Relaxed structures from a DFT study of interstitial Mo at the Frank partial of interstitial type in Si (Fd-3m)

They can include metastable forms and reference structures, such as a clean host or a free molecule. Learned potentials proposed many of the starting structures, and made any amorphous part.

The defect in the dipole's cell (MoSi624, charge -1, net moment 1 μB), relaxed in r2SCAN:
625
Lattice="20.0514 -20.3168 -0.0005 20.2121 20.3168 -0.0013 0 0 15.3992" pbc="T T T"
Si 25.351 -12.401 0.015
Si 25.374 -10.06 0.046
Si 18.655 -9.759 0.018
Si 14.124 -9.159 0.007
Si 20.907 -9.004 0.033
Si 14.147 -6.768 0.04
Si 23.306 5.957 0.031
Si 18.805 9.018 0.029
Si 21.048 9.782 0.006
Si 14.355 12.37 0.021
Si 27.658 -9.541 0.086
Si 27.673 -7.166 0.096
Si 29.963 -6.695 0.088
Si 20.948 -6.649 0.064
Si 16.382 -5.899 0.06
Si 23.231 -5.949 0.079
Si 29.979 -4.356 0.145
Si 23.301 -3.562 0.105
Si 16.397 -3.52 0.105
Si 11.811 -2.81 0.115
Si 25.601 -2.828 0.13
Si 18.675 -2.738 0.107
Si 20.934 0.391 0.124
Si 21.012 2.764 0.088
Si 27.778 3.104 0.059
Si 16.451 3.595 0.118
Si 23.276 3.578 0.066
Si 16.499 5.969 0.084
Si 9.778 6.55 0.121
Si 18.775 6.668 0.059
Si 12.048 7.115 0.105
Si 12.052 9.489 0.087
Si 14.335 10.03 0.05
Si 18.682 -0.365 0.151
Si 25.466 -0.375 0.169
Si 14.167 2.881 0.152
Si 9.755 4.155 0.168
Si 14.18 0.464 0.264
Si 11.918 -0.298 0.42
Si 27.496 0.789 0.681
Si 8.301 -1.331 1.479
Si 6.014 -1.131 1.607
Si 33.718 -1.154 1.749
Mo 29.185 -0.587 1.7
Si 5.944 1.129 1.662
Si 33.459 1.098 1.716
Si 31.095 1.245 1.669
Si 22.09 18.357 1.748
Si 19.719 -19.146 1.777
Si 6.394 -4.754 1.845
Si 8.513 -3.626 1.841
Si 35.841 -1.953 1.795
Si 3.833 1.958 1.754
Si 37.776 1.97 1.772
Si 22.136 16.017 1.843
Si 19.943 19.161 1.775
Si 24.109 -16.061 1.876
Si 17.545 -16.002 1.859
Si 19.741 -15.204 1.869
Si 26.439 -13.256 1.939
Si 13.063 -13.225 1.88
Si 19.749 -12.872 1.904
Si 15.25 -12.241 1.899
Si 21.986 -12.14 1.919
Si 15.275 -9.879 1.929
Si 10.817 -9.551 1.894
Si 17.506 -9.02 1.945
Si 10.865 -7.178 1.888
Si 33.354 -4.782 1.919
Si 35.636 -4.26 1.887
Si 31.135 3.605 1.858
Si 6.354 4.737 1.898
Si 33.269 4.754 1.857
Si 26.647 6.257 1.922
Si 28.834 7.275 1.885
Si 22.195 9.053 1.936
Si 28.889 9.637 1.888
Si 24.418 9.924 1.917
Si 17.717 12.147 1.921
Si 24.433 12.275 1.887
Si 19.947 12.888 1.898
Si 26.622 13.239 1.867
Si 19.944 15.219 1.865
Si 28.746 -10.456 2.016
Si 22.022 -9.802 1.953
Si 24.299 -9.171 1.97
Si 31.027 -7.561 2.028
Si 24.349 -6.802 1.994
Si 17.534 -6.657 1.98
Si 26.631 -6.168 2.01
Si 12.991 -6.025 1.969
Si 19.799 -5.879 1.991
Si 26.765 -3.745 2.014
Si 12.98 -3.591 2.03
Si 19.84 -3.516 2.025
Si 29.083 -3.145 1.985
Si 22.13 -2.774 2.028
Si 15.242 -2.739 2.038
Si 22.049 -0.397 2.045
Si 24.265 0.409 2.042
Si 17.594 2.795 2.047
Si 24.427 2.823 1.993
Si 19.876 3.536 2.021
Si 26.615 3.901 1.952
Si 19.914 5.899 1.988
Si 13.114 6.187 2.034
Si 22.17 6.693 1.967
Si 15.393 6.811 2.008
Si 8.693 7.484 2.031
Si 15.421 9.172 1.978
Si 17.692 9.812 1.953
Si 10.972 10.394 2.021
Si 13.273 13.214 1.951
Si 17.572 0.42 2.102
Si 10.79 3.15 2.128
Si 13.072 3.785 2.069
Si 15.309 -0.345 2.163
Si 10.877 0.715 2.423
Si 27.478 0.893 3.147
Si 8.824 -0.061 3.341
Si 5.034 -1.919 3.553
Si 30.975 -0.021 3.634
Si 7.143 1.598 3.582
Si 34.578 1.906 3.602
Si 20.738 -18.342 3.703
Si 32.623 -1.665 3.723
Si 2.88 -1.151 3.663
Si 36.854 -1.149 3.707
Si 2.828 1.16 3.678
Si 36.754 1.164 3.679
Si 18.939 18.356 3.705
Si 20.819 -16 3.789
Si 23.037 -15.262 3.803
Si 16.442 -15.239 3.785
Si 16.423 -12.913 3.818
Si 23.075 -12.948 3.84
Si 18.638 -12.098 3.832
Si 11.966 -10.212 3.821
Si 7.58 -7.681 3.801
Si 9.718 -6.528 3.806
Si 5.188 -4.206 3.761
Si 9.737 -4.14 3.79
Si 27.811 3.143 3.823
Si 7.438 3.881 3.82
Si 29.969 4.25 3.785
Si 34.484 4.207 3.771
Si 29.992 6.62 3.806
Si 32.129 7.745 3.806
Si 27.745 10.276 3.822
Si 21.057 12.122 3.827
Si 16.628 12.947 3.844
Si 23.266 12.939 3.811
Si 16.657 15.262 3.811
Si 23.231 15.258 3.774
Si 18.867 16.013 3.786
Si 25.355 -12.392 3.863
Si 25.38 -10.049 3.893
Si 18.66 -9.753 3.866
Si 27.665 -9.523 3.933
Si 14.127 -9.156 3.856
Si 20.913 -8.997 3.88
Si 27.677 -7.139 3.933
Si 14.149 -6.766 3.89
Si 20.958 -6.64 3.91
Si 16.386 -5.896 3.909
Si 23.246 -5.939 3.918
Si 29.961 -4.216 3.945
Si 32.275 -3.942 3.853
Si 23.332 -3.548 3.939
Si 25.65 -2.808 3.923
Si 25.531 -0.344 3.891
Si 21.032 2.761 3.949
Si 23.298 3.568 3.932
Si 23.319 5.948 3.898
Si 16.5 5.97 3.935
Si 18.776 6.669 3.913
Si 25.536 6.868 3.895
Si 18.805 9.019 3.881
Si 25.568 9.242 3.86
Si 12.051 9.489 3.943
Si 21.049 9.782 3.861
Si 14.334 10.03 3.903
Si 14.355 12.369 3.876
Si 29.952 -6.597 3.955
Si 16.404 -3.518 3.954
Si 11.81 -2.811 3.966
Si 18.685 -2.736 3.955
Si 18.718 -0.364 4.019
Si 20.989 0.387 4.003
Si 14.167 2.883 4.003
Si 16.453 3.596 3.972
Si 9.753 4.156 4.018
Si 9.777 6.551 3.971
Si 12.047 7.115 3.958
Si 28.8 -0.726 4.143
Si 14.179 0.464 4.117
Si 11.916 -0.298 4.272
Si 8.299 -1.33 5.328
Si 6.012 -1.13 5.454
Si 5.938 1.13 5.512
Si 31.44 1.367 5.491
Si 19.716 -19.142 5.623
Si 33.816 -1.136 5.62
Si 33.716 1.131 5.571
Si 3.826 1.96 5.604
Si 37.773 1.975 5.615
Si 22.087 18.362 5.598
Si 19.939 19.164 5.628
Si 24.108 -16.059 5.725
Si 17.541 -15.999 5.707
Si 19.738 -15.205 5.717
Si 13.079 -13.204 5.729
Si 15.263 -12.229 5.748
Si 10.816 -9.565 5.747
Si 10.866 -7.187 5.741
Si 6.393 -4.752 5.697
Si 35.647 -4.264 5.74
Si 8.512 -3.625 5.692
Si 35.912 -1.967 5.653
Si 31.17 3.672 5.7
Si 6.354 4.74 5.747
Si 33.296 4.785 5.706
Si 28.839 7.236 5.748
Si 28.889 9.612 5.747
Si 24.432 12.279 5.744
Si 19.945 12.89 5.748
Si 26.621 13.241 5.721
Si 19.944 15.221 5.714
Si 22.133 16.023 5.691
Si 26.439 -13.252 5.787
Si 19.748 -12.873 5.753
Si 21.984 -12.143 5.768
Si 15.282 -9.87 5.778
Si 22.017 -9.807 5.802
Si 24.294 -9.18 5.819
Si 17.513 -9.013 5.794
Si 24.329 -6.815 5.844
Si 17.542 -6.651 5.828
Si 12.99 -6.029 5.819
Si 19.809 -5.873 5.838
Si 33.36 -4.774 5.774
Si 19.918 5.897 5.84
Si 26.708 6.094 5.808
Si 22.175 6.688 5.824
Si 22.196 9.049 5.79
Si 15.42 9.171 5.828
Si 17.691 9.813 5.803
Si 24.417 9.928 5.782
Si 17.717 12.148 5.77
Si 13.275 13.221 5.804
Si 28.746 -10.448 5.862
Si 31.024 -7.532 5.873
Si 26.609 -6.197 5.859
Si 26.66 -3.781 5.885
Si 12.981 -3.594 5.88
Si 19.857 -3.507 5.868
Si 22.157 -2.773 5.869
Si 15.245 -2.741 5.886
Si 22.198 -0.395 5.902
Si 24.487 0.393 5.909
Si 17.599 2.793 5.897
Si 24.473 2.789 5.854
Si 19.885 3.532 5.874
Si 26.716 3.664 5.853
Si 13.07 3.783 5.918
Si 13.113 6.185 5.883
Si 15.392 6.811 5.857
Si 8.693 7.49 5.879
Si 10.969 10.413 5.866
Si 28.981 -3.35 6.025
Si 15.313 -0.347 6.012
Si 17.579 0.417 5.951
Si 10.788 3.149 5.977
Si 10.873 0.715 6.273
Si 29.001 -1.003 6.479
Si 8.819 -0.059 7.191
Si 30.952 0.02 7.331
Si 5.034 -1.914 7.402
Si 7.138 1.599 7.432
Si 32.62 -1.629 7.529
Si 2.88 -1.147 7.512
Si 2.818 1.163 7.529
Si 34.666 1.935 7.507
Si 20.725 -18.341 7.559
Si 20.815 -15.999 7.639
Si 16.45 -15.23 7.64
Si 5.186 -4.202 7.61
Si 9.736 -4.143 7.639
Si 36.873 -1.149 7.579
Si 36.816 1.165 7.559
Si 34.493 4.229 7.633
Si 27.793 12.628 7.65
Si 23.227 15.266 7.622
Si 18.873 16.013 7.638
Si 18.954 18.355 7.57
Si 23.035 -15.263 7.653
Si 16.426 -12.907 7.671
Si 23.073 -12.95 7.69
Si 25.353 -12.395 7.713
Si 18.64 -12.099 7.683
Si 11.962 -10.232 7.673
Si 25.376 -10.052 7.744
Si 18.656 -9.758 7.717
Si 14.124 -9.164 7.706
Si 20.905 -9.008 7.73
Si 14.149 -6.771 7.739
Si 9.718 -6.533 7.656
Si 32.282 -3.916 7.697
Si 7.436 3.882 7.669
Si 29.962 4.165 7.655
Si 23.332 5.927 7.746
Si 29.985 6.56 7.663
Si 25.562 6.814 7.735
Si 32.122 7.718 7.659
Si 18.803 9.019 7.728
Si 25.581 9.207 7.701
Si 21.045 9.784 7.708
Si 27.746 10.265 7.673
Si 21.056 12.124 7.675
Si 14.356 12.37 7.726
Si 16.629 12.945 7.696
Si 23.261 12.95 7.658
Si 16.664 15.258 7.664
Si 27.662 -9.528 7.783
Si 27.671 -7.144 7.792
Si 20.941 -6.656 7.762
Si 29.96 -6.649 7.843
Si 23.222 -5.969 7.774
Si 16.387 -5.899 7.757
Si 23.275 -3.591 7.804
Si 16.407 -3.519 7.801
Si 25.564 -2.89 7.824
Si 11.81 -2.813 7.815
Si 18.692 -2.738 7.799
Si 21.034 0.379 7.831
Si 21.048 2.753 7.795
Si 27.903 2.815 7.772
Si 14.166 2.879 7.849
Si 23.322 3.544 7.784
Si 16.451 3.594 7.817
Si 16.498 5.967 7.782
Si 9.775 6.551 7.819
Si 18.773 6.669 7.759
Si 12.045 7.116 7.803
Si 12.05 9.491 7.785
Si 14.333 10.03 7.752
Si 29.987 -4.283 7.925
Si 25.553 -0.463 7.898
Si 18.745 -0.367 7.852
Si 9.751 4.157 7.867
Si 14.177 0.461 7.961
Si 11.915 -0.3 8.119
Si 27.817 0.263 8.124
Si 8.296 -1.33 9.177
Si 6.009 -1.129 9.305
Si 31.388 1.309 9.315
Si 5.934 1.131 9.363
Si 33.675 1.128 9.402
Si 19.725 -19.141 9.495
Si 6.391 -4.751 9.543
Si 8.511 -3.625 9.54
Si 35.876 -1.964 9.501
Si 33.77 -1.135 9.463
Si 3.819 1.958 9.457
Si 37.786 1.978 9.504
Si 22.134 16.028 9.542
Si 22.098 18.366 9.453
Si 19.954 19.166 9.487
Si 24.106 -16.061 9.576
Si 17.543 -15.996 9.563
Si 19.74 -15.205 9.571
Si 26.437 -13.256 9.638
Si 13.073 -13.218 9.584
Si 19.748 -12.873 9.605
Si 15.257 -12.237 9.6
Si 21.984 -12.146 9.619
Si 15.277 -9.878 9.629
Si 10.817 -9.572 9.597
Si 17.507 -9.02 9.645
Si 10.868 -7.192 9.589
Si 33.362 -4.768 9.617
Si 35.649 -4.266 9.589
Si 31.171 3.625 9.566
Si 6.352 4.737 9.597
Si 33.288 4.769 9.57
Si 28.843 7.211 9.599
Si 22.194 9.048 9.631
Si 28.895 9.595 9.594
Si 24.415 9.927 9.608
Si 17.719 12.146 9.62
Si 24.43 12.279 9.58
Si 19.946 12.891 9.597
Si 26.618 13.243 9.565
Si 19.947 15.221 9.564
Si 28.745 -10.455 9.714
Si 22.014 -9.81 9.654
Si 24.291 -9.185 9.672
Si 31.033 -7.572 9.741
Si 24.322 -6.821 9.7
Si 17.533 -6.658 9.68
Si 26.605 -6.21 9.722
Si 12.991 -6.031 9.668
Si 19.797 -5.883 9.691
Si 12.982 -3.595 9.727
Si 19.836 -3.518 9.725
Si 22.127 -2.789 9.735
Si 15.246 -2.742 9.733
Si 17.597 2.791 9.739
Si 24.475 2.751 9.713
Si 19.881 3.531 9.712
Si 26.742 3.585 9.714
Si 19.915 5.895 9.682
Si 26.723 6.045 9.654
Si 13.112 6.181 9.728
Si 22.172 6.687 9.66
Si 15.391 6.808 9.704
Si 8.691 7.485 9.729
Si 15.421 9.168 9.674
Si 17.69 9.812 9.65
Si 10.974 10.384 9.722
Si 13.274 13.223 9.651
Si 26.643 -3.8 9.756
Si 28.928 -3.191 9.845
Si 22.151 -0.41 9.776
Si 17.584 0.416 9.783
Si 24.422 0.352 9.812
Si 10.787 3.149 9.825
Si 13.07 3.781 9.764
Si 15.316 -0.348 9.852
Si 10.872 0.714 10.119
Si 28.802 -0.749 10.253
Si 8.82 -0.06 11.038
Si 30.842 0.028 11.18
Si 5.037 -1.914 11.256
Si 7.14 1.598 11.279
Si 20.732 -18.342 11.425
Si 32.539 -1.624 11.355
Si 2.883 -1.149 11.371
Si 36.864 -1.149 11.417
Si 2.823 1.162 11.39
Si 36.757 1.163 11.417
Si 34.584 1.912 11.374
Si 18.947 18.355 11.413
Si 20.817 -16 11.492
Si 23.035 -15.264 11.505
Si 16.444 -15.238 11.494
Si 23.072 -12.951 11.542
Si 16.42 -12.915 11.523
Si 18.634 -12.104 11.534
Si 11.96 -10.236 11.524
Si 7.581 -7.685 11.492
Si 9.718 -6.531 11.501
Si 5.186 -4.202 11.459
Si 9.737 -4.142 11.485
Si 32.275 -3.918 11.535
Si 7.436 3.88 11.518
Si 29.95 4.139 11.517
Si 34.485 4.214 11.492
Si 29.988 6.541 11.518
Si 25.544 6.838 11.543
Si 32.118 7.713 11.512
Si 25.573 9.223 11.524
Si 27.744 10.269 11.509
Si 21.055 12.124 11.523
Si 16.633 12.943 11.544
Si 23.26 12.95 11.499
Si 16.667 15.257 11.512
Si 23.228 15.266 11.469
Si 18.874 16.012 11.487
Si 25.353 -12.398 11.564
Si 25.375 -10.056 11.596
Si 18.651 -9.763 11.567
Si 27.662 -9.536 11.636
Si 14.121 -9.167 11.557
Si 20.901 -9.013 11.582
Si 27.668 -7.156 11.647
Si 14.146 -6.774 11.59
Si 20.935 -6.662 11.614
Si 23.215 -5.975 11.63
Si 16.382 -5.902 11.609
Si 21.027 2.755 11.637
Si 23.296 3.553 11.614
Si 23.32 5.935 11.582
Si 16.497 5.968 11.63
Si 18.771 6.669 11.604
Si 18.802 9.019 11.576
Si 12.057 9.468 11.635
Si 21.044 9.785 11.552
Si 14.336 10.024 11.598
Si 14.362 12.364 11.568
Si 29.945 -6.623 11.656
Si 29.97 -4.238 11.708
Si 23.263 -3.598 11.663
Si 16.398 -3.522 11.653
Si 25.551 -2.897 11.695
Si 11.811 -2.812 11.662
Si 18.677 -2.741 11.654
Si 18.71 -0.369 11.702
Si 20.978 0.381 11.681
Si 27.872 2.799 11.691
Si 14.165 2.881 11.697
Si 16.45 3.594 11.663
Si 9.752 4.154 11.717
Si 9.777 6.547 11.669
Si 12.049 7.101 11.653
Si 25.509 -0.47 11.795
Si 14.177 0.463 11.804
Si 11.916 -0.299 11.964
Si 27.755 0.231 12.187
Si 8.303 -1.33 13.026
Si 6.017 -1.13 13.157
Si 5.946 1.129 13.214
Si 31.236 1.255 13.24
Si 19.701 -19.145 13.345
Si 35.858 -1.96 13.329
Si 33.742 -1.152 13.276
Si 33.555 1.109 13.269
Si 3.835 1.958 13.307
Si 22.088 18.36 13.305
Si 19.94 19.162 13.337
Si 24.108 -16.06 13.427
Si 17.54 -16.004 13.413
Si 19.737 -15.208 13.421
Si 13.07 -13.223 13.435
Si 10.814 -9.565 13.443
Si 10.864 -7.187 13.436
Si 6.394 -4.75 13.391
Si 35.646 -4.264 13.43
Si 8.514 -3.624 13.388
Si 37.751 1.969 13.355
Si 31.154 3.604 13.433
Si 6.354 4.737 13.448
Si 33.276 4.76 13.422
Si 28.834 7.236 13.435
Si 28.888 9.611 13.435
Si 24.409 9.94 13.44
Si 24.428 12.287 13.421
Si 19.947 12.889 13.448
Si 26.62 13.244 13.41
Si 19.945 15.219 13.416
Si 22.135 16.02 13.394
Si 26.438 -13.257 13.488
Si 19.744 -12.877 13.456
Si 15.253 -12.239 13.451
Si 21.98 -12.148 13.47
Si 15.276 -9.879 13.48
Si 22.012 -9.813 13.504
Si 24.288 -9.189 13.524
Si 17.506 -9.021 13.496
Si 17.532 -6.658 13.531
Si 12.988 -6.03 13.517
Si 19.796 -5.881 13.543
Si 33.365 -4.783 13.453
Si 24.428 2.791 13.549
Si 26.653 3.729 13.502
Si 19.909 5.9 13.529
Si 26.681 6.135 13.472
Si 22.164 6.694 13.501
Si 22.191 9.054 13.476
Si 15.421 9.169 13.526
Si 17.692 9.811 13.502
Si 17.718 12.146 13.472
Si 13.277 13.212 13.487
Si 28.747 -10.459 13.564
Si 31.034 -7.577 13.551
Si 24.322 -6.825 13.552
Si 26.603 -6.217 13.576
Si 26.665 -3.808 13.606
Si 12.978 -3.595 13.578
Si 19.832 -3.517 13.578
Si 22.12 -2.78 13.588
Si 15.24 -2.741 13.585
Si 22.088 -0.401 13.618
Si 17.558 0.418 13.633
Si 24.326 0.39 13.637
Si 17.589 2.794 13.589
Si 19.871 3.536 13.559
Si 13.072 3.781 13.617
Si 13.115 6.181 13.583
Si 15.393 6.809 13.555
Si 8.693 7.482 13.579
Si 10.974 10.381 13.551
Si 28.979 -3.287 13.682
Si 15.3 -0.347 13.703
Si 10.79 3.148 13.676
Si 10.879 0.714 13.97
Si 28.772 -1 14.43
Si 8.827 -0.062 14.89
Si 5.039 -1.919 15.103
Si 30.858 -0.17 15.095
Si 7.148 1.598 15.131
Si 32.595 -1.705 15.198
Si 2.886 -1.152 15.215
Si 2.829 1.159 15.23
Si 34.523 1.891 15.225
Si 20.739 -18.343 15.259
Si 20.818 -16.002 15.34
Si 16.44 -15.244 15.341
Si 7.579 -7.677 15.341
Si 5.189 -4.207 15.309
Si 9.737 -4.139 15.336
Si 36.831 -1.153 15.264
Si 36.713 1.158 15.268
Si 34.482 4.199 15.336
Si 23.231 15.257 15.321
Si 18.866 16.012 15.337
Si 18.922 18.356 15.262
Si 23.036 -15.265 15.354
Si 23.071 -12.953 15.392
Si 16.418 -12.918 15.372
Si 18.634 -12.103 15.384
Si 11.964 -10.217 15.371
Si 9.717 -6.526 15.351
Si 32.272 -3.982 15.376
Si 7.439 3.881 15.369
Si 29.946 4.224 15.354
Si 29.992 6.603 15.359
Si 25.514 6.899 15.378
Si 32.124 7.739 15.356
Si 25.558 9.263 15.367
Si 27.742 10.282 15.357
Si 21.058 12.121 15.374
Si 16.627 12.948 15.394
Si 23.267 12.938 15.354
Si 16.656 15.263 15.363
